Relaxed point defects in HgBeS2 (I-42d)

Each is one defect in a periodic cell, named by the atoms that it adds and removes. Nearby atoms may have rearranged, and its site needn't be the most stable one. Unless it was free, the lattice is the bulk crystal's, which may come from another functional.

One Hg vacancy (Be16Hg15S32), relaxed in r2SCAN:
63
Lattice="-10.9622 0 0 0 -10.9622 0 16.4433 16.4433 10.2283" pbc="T T T"
Be -2.777 -2.705 0.004
Hg -5.464 0.019 0.013
Be -8.144 -2.473 0.246
S -9.146 0.895 0.946
S -1.781 -1.287 1.122
S -7.329 -6.942 1.243
S -1.709 -6.793 1.187
S -3.749 -4.181 1.201
S 1.748 -3.999 1.31
S -3.713 1.411 1.262
S -6.936 -1.428 1.508
Hg -0.128 -2.552 2.407
Be -2.717 -5.48 2.515
Be 2.711 -5.487 2.508
Be -2.746 -0.06 2.467
Hg -5.488 2.734 2.481
Be 2.844 -0.101 2.587
Hg -0.216 2.767 2.639
Hg -5.267 -2.896 2.739
S 4.104 -4.561 3.824
S -1.354 -4.459 3.776
S 1.402 -1.031 3.84
S -1.359 0.932 3.809
S 4.087 1.046 3.836
S 1.32 4.444 3.769
S -4.102 4.46 3.785
S -4.056 -0.99 3.872
Be 0.042 -0.021 5.111
Be 5.47 -0.029 5.073
Hg -2.774 2.705 5.051
Hg 2.658 2.752 5.121
Be 5.488 5.424 5.085
Be -0.037 5.506 5.091
Hg 2.707 8.14 5.119
Hg 8.248 8.153 5.159
S 4.475 9.564 6.34
S 6.478 1.333 6.378
S 0.964 1.366 6.423
S 4.429 4.122 6.387
S 9.884 4.117 6.375
S 1.022 6.781 6.403
S 6.462 6.798 6.383
S 9.965 9.6 6.387
Be 5.092 2.481 7.319
Be 11.009 8.214 7.612
Be 10.9 2.767 7.668
Hg 8.197 5.439 7.715
Be 5.424 8.181 7.661
Hg 2.758 10.902 7.661
Hg 8.271 10.945 7.77
Hg 2.846 5.543 7.991
S 12.302 3.733 8.915
S 9.674 7.223 8.895
S 6.856 9.172 8.916
S 12.302 9.252 8.942
S 4.13 12.706 8.936
S 4.211 7.239 9.049
S 9.456 12.862 8.981
S 6.96 15.689 9.861
Be 8.245 8.097 10.109
Be 13.742 8.239 10.156
Hg 5.613 11.001 10.217
Hg 10.837 10.976 10.19
